Relaxed surfaces of SrRb2Sb4O12 (R-3)

Miller indices refer to the conventional cell with roughly a = 5.3 Å, c = 36.0 Å. A slab's termination, or an adsorbate's site, needn't be the most stable one. Unless it was free, the lattice is the bulk crystal's, which may come from another functional.

A (0001) slab (12 O, 2 Rb, 4 Sb and 1 Sr atoms), relaxed in r2SCAN+rVV10:
19
Lattice="5.3496 0 0 -2.6748 4.6329 0 0 0 26.6641" pbc="T T F"
Rb 0 0 8.033
O 2.132 0 9.545
O -1.066 1.846 9.545
O 1.609 2.787 9.545
Sb 2.675 1.544 10.681
Sb 0 3.089 10.68
O 3.334 0 11.781
O 1.008 1.746 11.781
O -1.667 2.887 11.781
Sr 0 0 13.332
O 2.016 0 14.883
O -1.008 1.746 14.883
O 1.667 2.887 14.883
Sb 2.675 1.544 15.984
Sb 0 3.089 15.984
O 3.218 0 17.119
O 1.066 1.846 17.119
O -1.609 2.787 17.119
Rb 0 0 18.631

A (10-14) slab (36 O, 6 Rb, 12 Sb and 3 Sr atoms), relaxed in r2SCAN+rVV10:
57
Lattice="5.3496 0 0 0 13.2842 0 0 0 28.7991" pbc="T T F"
Rb 0.191 2.588 6.544
O 2.868 2.731 7.125
O 1.222 4.504 8.649
Sb 2.849 3.361 8.868
O 4.517 2.421 9.436
O 4.803 8.162 9.547
O 3.877 4.878 9.584
O 3.705 10.827 10.109
Sb 0.192 3.935 10.238
O 1.767 2.646 10.331
Sr 2.857 6.923 10.544
Sb 5.233 9.642 10.57
O 0.995 11.253 10.715
Rb 5.286 0.319 11.215
O 0.862 5.505 11.248
O 1.598 8.889 11.308
Sb 2.589 10.585 11.708
O 4.966 3.46 12.084
O 4.205 9.473 12.239
O 3.084 12.36 12.464
O 3.827 6.197 12.721
Rb 2.724 1.994 12.759
Sb 0.139 5.125 13.089
O 1.858 10.426 13.568
O 1.767 4.264 13.824
O 1.128 6.73 13.777
O 0.931 13.259 14.091
Sb 2.809 5.854 14.419
Sr 0 8.976 14.4
Sb 2.541 12.097 14.38
O 4.418 4.693 14.708
O 3.583 0.403 14.975
O 4.222 11.221 15.022
O 3.492 7.525 15.231
Sb 5.21 12.826 15.711
Rb 2.626 2.673 16.04
O 1.522 11.754 16.078
O 2.266 5.591 16.335
O 1.145 8.478 16.56
O 0.384 1.207 16.716
Sb 2.76 7.366 17.091
O 3.752 9.062 17.491
Rb 0.063 4.348 17.584
O 4.487 12.446 17.551
O 4.354 6.698 18.084
Sb 0.116 8.309 18.229
Sr 2.493 11.028 18.255
O 3.583 2.021 18.468
Sb 5.157 0.732 18.561
O 1.645 7.124 18.69
O 1.472 13.074 19.215
O 0.546 9.789 19.252
O 0.833 2.246 19.363
Sb 2.501 1.306 19.931
O 4.128 0.163 20.15
O 2.482 1.936 21.674
Rb 5.159 2.079 22.255

A (10-14) slab (60 O, 10 Rb, 20 Sb and 5 Sr atoms), relaxed in r2SCAN+rVV10:
95
Lattice="5.3496 0 0 0 13.2842 0 0 0 37.0022" pbc="T T F"
Rb 0.128 2.379 6.529
O 2.803 2.599 7.087
O 1.17 4.435 8.548
Sb 2.797 3.299 8.803
O 4.469 2.375 9.385
O 3.827 4.843 9.46
O 4.891 8.156 9.623
Sb 0.138 3.913 10.15
O 3.775 10.796 10.209
O 1.721 2.636 10.296
Sr 2.815 6.926 10.388
Sb 5.308 9.619 10.684
O 1.065 11.236 10.839
O 0.796 5.517 11.125
Rb 5.268 0.282 11.221
O 1.692 8.864 11.371
Sb 2.666 10.556 11.819
O 4.874 3.49 11.987
O 4.3 9.479 12.358
O 3.728 6.253 12.597
O 3.17 12.322 12.573
Rb 2.678 1.978 12.743
Sb 0.046 5.178 12.955
O 1.658 4.314 13.727
O 1.016 6.778 13.687
O 1.937 10.386 13.678
O 0.999 13.203 14.161
Sb 2.709 5.92 14.302
O 4.296 4.725 14.538
Sb 2.612 12.068 14.489
Sr 0.035 9 14.556
O 3.668 0.374 15.037
O 3.375 7.59 15.179
O 4.281 11.196 15.187
Sb 5.294 12.811 15.808
Rb 2.652 2.632 15.948
O 2.197 5.594 16.205
O 1.605 11.746 16.194
O 0.48 1.238 16.678
O 1.081 8.422 16.745
Rb 0.004 4.206 16.913
Sb 2.726 7.314 17.066
O 3.737 8.935 17.716
O 4.635 12.525 17.7
O 4.342 6.476 17.861
O 3.706 2.087 18.325
Sb 0.052 8.071 18.43
Sr 2.675 11.13 18.501
Sb 5.298 0.904 18.572
O 1.644 6.889 18.677
O 1.008 2.499 19.142
O 1.613 0.041 19.286
O 0.715 9.735 19.302
Sb 2.623 1.662 19.936
Rb 5.345 4.77 20.089
O 4.269 0.553 20.257
O 4.869 7.737 20.325
O 3.153 3.382 20.797
O 3.744 10.514 20.808
Rb 2.698 6.344 21.054
Sb 0.055 9.448 21.194
O 1.974 1.386 21.823
O 1.069 11.064 21.815
O 1.682 8.601 21.965
Sr 5.315 13.259 22.446
O 1.053 4.25 22.464
Sb 2.737 10.192 22.513
Sb 2.641 3.056 22.7
O 4.351 9.056 22.841
O 4.334 2.197 23.315
O 3.692 4.662 23.276
O 3.412 11.874 23.324
Sb 5.303 3.798 24.047
Rb 2.672 6.998 24.259
O 1.622 2.723 24.405
O 2.179 9.938 24.429
O 1.05 12.781 24.644
O 0.475 5.486 25.016
Sb 2.684 11.704 25.184
O 3.657 0.112 25.631
Rb 0.081 8.693 25.781
O 4.553 3.459 25.877
O 4.284 11.024 26.163
Sb 0.042 12.64 26.318
Sr 2.535 2.049 26.614
O 3.629 6.34 26.707
O 1.574 11.464 26.793
Sb 5.211 5.062 26.852
O 0.459 0.819 27.379
O 1.523 4.133 27.542
O 0.88 6.6 27.618
Sb 2.553 5.676 28.199
O 4.179 4.54 28.454
O 2.547 6.377 29.915
Rb 5.222 6.596 30.473

A (01-15) slab (36 O, 6 Rb, 12 Sb and 3 Sr atoms), relaxed in r2SCAN+rVV10:
57
Lattice="5.3496 0 0 2.6748 14.0689 0 0 0 27.2154" pbc="T T F"
Rb 2.55 4.54 6.358
O 5.22 4.436 6.98
O 1.547 2.528 8.296
Sb 5.242 3.585 8.63
O 5.926 12.778 8.875
O 4.207 2.025 9.22
O 7.044 10.083 9.161
O 3.609 4.508 9.323
Sb 5.504 11.197 9.743
O 4.406 9.566 9.758
Sb 2.55 2.949 9.962
Sr 7.868 13.918 9.988
O 0.968 4.203 10.141
Rb 5.421 7.118 10.141
O 3.788 11.88 10.546
O 1.837 1.261 10.755
Sb 2.797 10.154 10.788
O 2.259 8.329 11.362
O 6.53 11.217 11.42
O 3.083 3.171 11.862
O 4.209 0.396 12.196
Sb 2.529 1.384 12.629
Rb 5.323 4.607 12.581
O 3.519 10.118 12.654
O 4.45 7.287 12.915
O 4.192 13.826 13.168
Sb 2.811 8.367 13.274
O 0.926 2.229 13.467
Sr 5.35 11.526 13.608
O 1.749 6.755 13.749
Sb 5.213 0.616 13.941
O 6.508 9.227 14.048
O 3.575 1.697 14.301
Rb 2.701 4.376 14.635
Sb 5.496 7.599 14.586
O 7.18 12.934 14.562
O 3.815 8.588 15.02
O 4.941 5.812 15.354
O 4.169 11.835 15.795
O 0.416 0.655 15.853
Sb 2.553 12.899 16.428
O 6.188 7.723 16.46
O 6.911 11.172 16.67
Rb 2.604 1.865 17.074
O 1.707 4.78 17.074
Sr 2.831 9.134 17.228
Sb 5.475 6.035 17.253
Sb 5.195 11.855 17.472
O 6.293 13.486 17.457
O 4.416 4.475 17.893
O 3.817 6.958 17.995
O 3.655 12.969 18.055
O 4.773 10.275 18.34
Sb 2.783 5.399 18.585
O 6.477 6.456 18.92
O 2.805 4.547 20.235
Rb 5.475 4.443 20.857

A (1 0 -1 10) slab (48 O, 8 Rb, 16 Sb and 4 Sr atoms), relaxed in r2SCAN+rVV10 with the first 28 atoms held:
76
Lattice="5.3496 0 0 0 19.4112 0 0 0 28.112" pbc="T T F"
O 3.689 16.174 12.133
Sb 0 4.073 12.402
O 4.348 2.33 12.481
O 0.536 5.989 12.451
Sr 0 0 12.653
O 1.002 17.081 12.825
O 4.813 13.422 12.854
Sb 0 15.338 12.903
O 1.661 3.238 13.172
O 3.752 7.451 13.564
Sb 2.675 16.589 13.81
O 3.334 18.479 13.889
Rb 0 10.632 13.985
O 1.614 14.907 13.985
O 1.061 8.19 14.127
Rb 2.675 12.465 14.127
O 4.691 4.618 14.223
Sb 0 6.508 14.302
O 4.272 15.646 14.548
O 1.014 0.448 14.94
Sb 2.675 7.759 15.209
O 1.673 6.016 15.287
O 3.211 9.675 15.258
Sr 2.675 3.686 15.459
O 3.677 1.356 15.631
O 2.138 17.108 15.661
Sb 2.675 19.024 15.71
O 4.335 6.923 15.979
O 3.68 19.332 8.031
Rb 0.007 10.284 8.188
Rb 0.014 3.12 8.369
O 0.967 0.638 8.477
O 4.805 16.682 8.589
O 2.681 10.329 8.933
Sb 5.228 18.463 8.924
O 1.042 12.624 9.332
Sb 2.596 0.377 9.618
O 3.159 2.277 9.605
Sr 2.776 15.879 9.883
O 1.613 18.051 9.863
O 3.699 13.458 9.959
Sb 2.679 11.774 10.113
O 4.22 18.971 10.518
O 1.051 3.758 10.744
Sb 0.02 12.947 11.001
O 4.347 11.235 11.057
O 0.696 14.805 11.089
Rb 2.666 7.044 11.205
O 3.726 4.526 11.329
O 1.94 0.984 11.403
Sb 2.668 2.856 11.477
O 1.601 11.892 11.727
O 1.074 11.205 16.385
Sb 0.007 0.83 16.635
O 0.735 2.701 16.709
O 4.298 18.571 16.783
Rb 0.009 16.053 16.907
O 1.979 8.292 17.023
Sb 2.655 10.15 17.111
O 3.678 11.862 17.055
O 1.624 19.339 17.368
O 3.805 4.126 17.594
Sb 5.345 11.323 17.999
O 1.062 5.046 18.249
Sr 5.248 7.218 18.229
O 4.326 9.639 18.153
O 4.865 1.409 18.507
Sb 0.079 3.308 18.494
O 1.632 10.473 18.78
Sb 2.797 4.634 19.188
O 5.343 12.768 19.179
O 3.22 6.415 19.523
O 1.708 3.048 19.635
Rb 2.661 0.566 19.743
Rb 2.668 12.813 19.924
O 4.344 3.765 20.081

A (10-17) slab (48 O, 8 Rb, 16 Sb and 4 Sr atoms), relaxed in r2SCAN+rVV10 with the first 32 atoms held:
76
Lattice="5.3496 0 0 -2.6748 15.974 0 0 0 28.5417" pbc="T T F"
O 2.138 10.042 11.712
Sb 2.675 2.982 11.922
O 3.736 4.669 12.045
Sb 2.675 11.92 12.097
Rb 2.675 7.098 12.334
O -1.673 13.65 12.325
Sr 0 0 12.565
O 4.348 2.324 12.806
Rb 0 8.876 12.797
Sb 0 4.054 13.034
O -1.061 11.305 13.086
Sb 0 12.992 13.208
O 0.536 5.932 13.419
O 1.661 3.096 13.646
O 0.659 14.839 13.618
O 1.597 11.934 13.77
O 3.752 7.175 14.772
O 1.014 0.039 14.896
O -0.659 4.27 14.923
O -0.536 13.178 15.123
Sb 0 6.117 15.333
O 1.061 7.804 15.456
Sb 0 15.055 15.508
O 3.677 0.811 15.736
Rb 0 10.233 15.745
Sr 2.675 3.135 15.976
O 1.673 5.459 16.216
Rb 2.675 12.012 16.208
Sb 2.675 7.189 16.445
O 1.614 14.441 16.497
Sb 0 0.154 16.619
O 3.211 9.067 16.83
Rb 2.697 7.725 6.566
O 0.021 7.701 7.308
O 3.654 0.734 7.993
O -1.622 9.89 8.103
O 2.126 14.02 8.077
O 0.936 1.402 8.603
Sb 0.017 8.917 8.72
Sb 2.538 15.718 8.722
Rb -0.003 3.988 8.935
O 1.035 10.603 8.874
Sr 0.101 13 9.191
Sb 2.581 0.912 9.639
O 1.683 8.217 9.557
O -1.076 15.135 9.565
Sb 2.705 9.906 9.8
O 3.175 2.762 9.984
O -1.962 11.716 10.232
O -1.058 8.754 10.335
O 1.528 15.907 10.383
O 1.064 4.019 11.364
O 1.943 1.165 11.522
O 1.012 12.85 11.471
O 0.732 1.97 17.02
O -1.012 6.259 17.071
O -1.064 15.09 17.177
O 3.822 3.202 18.158
O 1.058 10.355 18.206
O 1.962 7.393 18.31
O 4.849 0.373 18.558
Sb 2.644 9.203 18.742
Sb 0.094 2.224 18.902
O 1.076 3.974 18.977
O -1.683 10.892 18.985
Sr -0.101 6.109 19.351
Rb 0.003 15.121 19.606
O -1.035 8.506 19.667
Sb 2.812 3.391 19.819
Sb -0.017 10.193 19.822
O 1.739 1.734 19.939
O 1.622 9.22 20.439
O 4.371 2.401 20.549
O 3.224 5.089 20.465
O -0.021 11.408 21.234
Rb 2.653 11.384 21.976

A (2 0 -2 11) slab (72 O, 12 Rb, 24 Sb and 6 Sr atoms), relaxed in r2SCAN+rVV10 with the first 46 atoms held:
114
Lattice="5.3496 0 0 -2.6748 29.014 0 0 0 28.3796" pbc="T T F"
Rb 0 25.24 11.978
O 1.597 14.011 12.094
Sb 2.675 1.043 12.309
O 4.691 6.265 12.339
O 0.659 16.913 12.285
Sb 2.675 22.135 12.315
O 3.752 9.167 12.53
Rb 2.675 26.952 12.646
O 3.677 2.734 12.739
O -1.014 21.112 12.81
O -2.138 23.954 12.918
Sb 0 8.05 12.963
O 4.289 0.316 13.219
Sr 2.675 5.013 13.251
O 1.061 9.711 13.283
Sb 0 1.977 13.539
O -0.536 15.086 13.584
O 3.689 17.929 13.692
O 1.673 7.293 13.762
Rb 0 12.089 13.856
O 1.597 0.86 13.972
O 0.659 3.762 14.163
Sb 2.675 8.984 14.193
Sb 0 16.906 14.187
O 2.016 22.128 14.216
O 1.078 25.03 14.407
Rb 2.675 13.801 14.524
O 1.002 18.597 14.617
O 4.335 7.961 14.687
O 3.211 10.804 14.796
Sb 2.675 23.913 14.841
O 1.614 16.179 15.097
Sr 0 20.877 15.129
O -1.614 25.574 15.161
Sb 2.675 17.84 15.417
O 4.813 1.936 15.462
O 3.689 4.778 15.57
O -1.002 23.156 15.64
Rb 2.675 27.952 15.733
O -1.078 16.723 15.85
O 3.334 19.625 16.041
Sb 0 3.755 16.065
O 2.016 8.977 16.094
Sb 0 24.847 16.071
O 1.078 11.879 16.285
Rb 2.675 0.65 16.402
Rb 0.062 25.739 6.819
O 2.74 26.424 7.073
O 1.105 28.557 8.092
Rb -0.013 13.333 8.223
O 2.163 3.621 8.561
Sb 2.738 27.509 8.572
O 1.051 6.324 8.789
O 1.082 0.148 8.948
O 2.66 13.22 8.969
Sb 2.599 5.227 9.388
O -0.951 26.712 9.356
Sr 0.127 2.436 9.517
O 3.671 6.89 9.473
Sb 0.08 28.357 9.759
O 1.009 15.313 9.967
O 4.343 4.548 10.14
Rb 2.694 9.397 10.084
O 1.664 27.157 10.172
O -0.483 19.553 10.314
O 3.407 1.096 10.444
Sb -0.033 6.276 10.432
Sb 2.655 14.301 10.488
O -1.605 22.269 10.638
O 3.678 15.961 10.809
O 0.515 8.083 11.02
O 1.598 5.242 11.066
Sb -0.034 21.158 11.146
O -1.028 13.513 11.25
O 1.053 22.792 11.327
Sr 2.877 18.339 11.421
Sb -0.004 15.166 11.667
O -0.517 28.25 11.663
O 1.015 2.059 11.807
O 1.692 20.431 11.946
O 0.983 5.459 16.433
O 1.66 23.831 16.573
Sb 2.678 10.724 16.712
O 0.517 26.654 16.717
Sr -0.202 7.551 16.959
O 1.621 3.098 17.052
O 3.703 12.377 17.129
Sb 2.709 4.732 17.234
O 1.077 20.648 17.313
O 2.159 17.807 17.359
O 4.347 9.929 17.57
O 4.28 3.621 17.742
Sb 0.019 11.589 17.892
Sb 2.708 19.614 17.948
O -0.732 24.794 17.936
O 3.158 6.337 18.066
O -1.668 21.342 18.239
O -1.664 27.747 18.207
Rb -0.019 16.493 18.295
O 1.666 10.577 18.413
Sb -0.08 26.547 18.62
O -0.996 19 18.907
Sr 2.547 23.454 18.863
Sb 0.076 20.663 18.991
O 0.951 28.192 19.024
O 0.015 12.67 19.41
O 1.593 25.742 19.431
O 1.624 19.566 19.59
O 0.512 22.269 19.818
Sb 2.612 27.395 19.807
Rb 2.688 12.557 20.156
O -1.105 26.347 20.287
O 2.609 28.48 21.307
Rb 2.613 0.151 21.56

A (11-20) slab (48 O, 8 Rb, 16 Sb and 4 Sr atoms), relaxed in r2SCAN+rVV10 with the first 30 atoms held:
76
Lattice="9.2658 0 0 3.0886 11.7606 0 0 0 26.0796" pbc="T T F"
O 4.64 1.548 11.044
O 7.731 7.971 11.166
Sr 0 0 11.702
Sb 3.089 2.63 11.702
Sb 6.177 2.667 11.702
Rb 9.266 5.382 11.702
Rb 3.089 6.379 11.702
Sb 6.177 9.093 11.702
Sb 9.266 9.13 11.702
O 4.623 3.789 12.239
O 7.714 10.212 12.361
O 4.838 10.212 12.704
O 10.612 10.212 12.716
O 1.857 3.789 12.763
O 7.419 3.789 12.78
O 5.865 7.971 13.316
O 9.569 7.971 13.3
O 2.883 1.548 13.375
O 6.375 1.548 13.363
O 9.273 1.548 13.718
O 3.098 7.971 13.841
Sr 4.633 0 14.377
Sb 7.721 2.63 14.377
Sb 1.544 2.667 14.377
Rb 4.633 5.382 14.377
Rb 7.721 6.379 14.377
Sb 4.633 9.13 14.377
Sb 10.81 9.093 14.377
O 9.256 3.789 14.914
O 3.082 10.212 15.036
O 5.768 8.935 7.62
O 9.69 9.082 7.623
O 2.89 1.725 8.015
O 6.356 1.715 8.005
Rb 4.576 3.981 7.977
Rb 7.799 7.248 8.235
O 3.085 7.952 8.506
O 9.256 1.139 8.696
Sr 4.644 0 9
Sb 1.512 2.329 9.102
Sb 7.728 2.322 9.1
O 9.251 3.649 9.056
Sb 4.631 9.077 9.054
Sb 10.838 9.115 9.054
O 3.112 10.25 9.606
O 6.592 3.704 10.032
O 2.65 3.706 10.061
O 5.931 10.267 10.105
O 9.558 10.311 10.131
O 4.983 7.935 10.606
O 10.429 7.938 10.583
O 1.749 1.449 10.831
O 7.521 1.473 10.845
O 5.973 10.312 15.249
O 9.466 10.288 15.235
O 2.738 3.826 15.474
O 6.558 3.823 15.497
O 7.429 1.45 15.948
O 1.79 1.493 15.975
O 5.072 8.054 16.019
O 10.396 8.056 16.048
O 4.61 1.51 16.474
Sb 6.149 2.646 17.026
Sb 3.09 2.683 17.026
O 7.736 8.112 17.024
Sb 6.21 9.431 16.977
Sb 9.259 9.439 16.98
Sr 9.255 0 17.08
O 7.731 10.622 17.384
O 4.637 3.809 17.574
Rb 9.188 4.512 17.844
Rb 3.145 7.78 18.103
O 4.832 10.036 18.065
O 10.631 10.046 18.075
O 7.297 2.679 18.457
O 1.953 2.825 18.46
